La2Sb2O4I3Br (I4mm)

This crystal was modelled from LaBiO2I2 (P4mm; itself a constructed crystal) by replacing 25% of the I by Br in an ordered pattern, then replacing Bi by Sb.

How was it computed?
VASP relaxed the cell in HSE06+D3, with PBE PAW potentials (O, Br, Sb_GW, I_GW, La), a 520 eV cutoff, Gaussian smearing of 0.02 eV, 25% exact exchange screened at 0.2 1/Å, and energies, forces and stresses corrected to twice the k-points along each axis by r2SCAN's change. That geometry also served for G0W0@HSE06 (VASP).

Computing times, on virtual CPUs of a shared Intel Xeon server
Method | k-points | One run
HSE06+D3 (VASP) | 3×3×3 | 10 min on 16 CPUs
r2SCAN+D3(BJ) (VASP) | 4×4×4 | 7 min on 2 CPUs
OFR2 (VASP) | 4×4×4 | 8.1 min on 1 CPU
DSH (VASP) | 3×3×3 | 4.7 min on 16 CPUs
G0W0@HSE06 (VASP) | 2×2×2 | 21 min on 16 CPUs
evGW0@PBEsol (VASP) | 2×2×2 | 12 min on 16 CPUs
One run is the wall time to compute the 12-atom cell from scratch, at fixed geometry with those k-points, plus any analysis of its bands, orbitals and charges, which differs between methods. One run of DSH (VASP) leaves out the run for its permittivity. Semilocal runs correct the energies, forces and stresses of HSE06+D3 (VASP) for a coarse k-mesh, and a single run's time leaves them out.

A machine-learned potential finds that this structure, once disturbed, distorts and gains at least 32 meV per atom. The G0W0@HSE06 gap is rough, as its basis and k-mesh aren't fully converged. Spin-orbit coupling is left out of the properties listed below, though the crystal holds I and Sb. HSE06+D3 (VASP): In tests on layered crystals, this functional mostly had a layer's own lattice within 1%, but put the layers 2 to 3% too far apart. The HSE06+D3 k-mesh is coarse, which can put its gap about 0.05 eV off.

What does the calculation predict?
Band gap (eV): HSE06+D3 gives 1.98, G0W0@HSE06 gives 2.37
Volume per atom (Å³): HSE06+D3 gives 24.24

In HSE06+D3 the gap is indirect. The self-consistent evGW0@PBEsol in the program VASP gives a band gap of 2.21 eV. Local-orbital optB88-vdW in the program SIESTA disagrees on the band gap, giving 1.15 eV. Rev-vdW-DF2 in the program VASP disagrees on the band gap, giving 1.20 eV.

What is known of its stability?
At 0 K, the machine-learned potential MACE-MPA-0+D3(BJ) finds it unstable, with imaginary vibration at the zone centre (down to 133i cm⁻¹).

Where are the atoms?
data_La2Sb2O4I3Br
_symmetry_space_group_name_H-M 'I4mm'
_symmetry_Int_Tables_number 107
_cell_length_a 5.614
_cell_length_b 5.614
_cell_length_c 18.46
_cell_angle_alpha 90
_cell_angle_beta 90
_cell_angle_gamma 90
loop_
_atom_site_label
_atom_site_fract_x
_atom_site_fract_y
_atom_site_fract_z
O1 0.2505 0.2505 0.0656
Br1 0 0 0.2118
I1 0 0 0.7256
I2 0 0.5 0.3933
La1 0 0 0.9968
La2 0 0 0.4959
Sb1 0 0.5 0.1256